Relaxed surfaces of WO3 (P31c)

Miller indices refer to the conventional cell with roughly a = 7.3 Å, c = 7.6 Å. A slab's termination, or an adsorbate's site, needn't be the most stable one. Unless it was free, the lattice is the bulk crystal's, which may come from another functional.

A (10-10) slab (36 O and 12 W atoms), relaxed in r2SCAN+rVV10 with the first 12 atoms held:
48
Lattice="7.2988 0 0 0 7.6204 0 0 0 27.3268" pbc="T T F"
O 5.951 2.177 12.287
O 5.941 5.574 12.282
O 1.307 2.177 12.358
O 1.307 5.574 12.37
O 7.231 0.087 13.362
W 7.09 5.962 13.636
W 7.09 2.152 13.691
O 7.231 3.897 13.965
O 1.307 1.764 14.957
O 5.941 1.764 15.045
O 1.307 5.987 14.968
O 5.951 5.987 15.04
O 3.384 4.07 6.589
W 3.436 3.967 8.263
O 4.888 2.614 8.617
O 2.294 2.578 8.699
O 4.877 5.309 8.774
O 2.328 5.367 8.857
O 0.02 2.268 10.042
O 0.025 5.523 10.072
O 5.715 0.083 10.202
W 5.504 2.218 10.312
W 5.578 5.916 10.358
O 1.572 0.095 10.47
W 1.935 2.186 10.661
O 5.152 3.891 10.743
W 1.92 5.972 10.683
O 3.685 1.623 10.833
O 2.32 3.902 10.826
O 3.69 6.168 11.014
O 3.69 2.358 16.313
O 2.32 0.091 16.501
O 3.685 5.433 16.494
O 5.152 0.081 16.584
W 1.92 2.162 16.644
W 1.935 5.996 16.666
O 1.572 3.905 16.857
W 5.578 2.106 16.969
W 5.504 6.028 17.015
O 5.715 3.893 17.125
O 0.025 1.713 17.255
O 0.02 6.078 17.284
O 2.328 1.557 18.469
O 4.877 1.499 18.552
O 2.294 6.388 18.628
O 4.888 6.424 18.71
W 3.436 0.157 19.064
O 3.384 0.26 20.738

A (10-10) slab (36 O and 12 W atoms), relaxed in r2SCAN+rVV10 with the first 20 atoms held:
48
Lattice="7.2988 0 0 0 7.6204 0 0 0 26.0883" pbc="T T F"
O 7.231 0.087 10.715
W 7.09 2.152 11.043
W 7.09 5.962 10.988
O 7.231 3.897 11.317
O 1.307 1.764 12.309
O 1.307 5.987 12.321
O 5.941 1.764 12.397
O 5.951 5.987 12.392
O 3.691 2.177 13.697
O 3.7 5.574 13.691
W 1.905 2.152 13.981
O 1.598 3.897 13.967
W 1.953 5.962 14.009
O 5.769 3.897 14.084
O 2.119 0.087 14.268
W 5.602 2.152 14.344
O 5.247 0.087 14.385
W 5.555 5.962 14.371
O 0.051 1.764 14.662
O 0.041 5.987 14.655
O 7.047 1.981 7.024
O 7.046 5.814 7.019
O 1.642 3.894 7.272
O 1.594 0.083 7.46
O 3.487 1.958 7.489
O 3.486 5.834 7.473
W 1.572 2.007 7.712
O 5.292 3.901 7.667
W 1.57 5.781 7.706
W 5.352 2.006 7.847
W 5.347 5.799 7.84
O 5.352 0.091 7.885
O 1.256 2.137 9.409
O 1.257 5.641 9.406
O 5.791 2.165 9.596
O 5.769 5.669 9.598
O 2.342 2.145 15.826
O 2.189 5.543 15.873
O 4.989 2.186 15.99
O 4.961 5.565 15.976
O 3.776 7.581 17.093
W 3.163 5.895 17.377
W 3.451 1.807 17.535
O 3.453 3.894 17.567
O 4.284 4.635 18.426
O 2.049 1.628 18.512
O 1.958 6.16 18.525
O 4.704 1.933 18.711
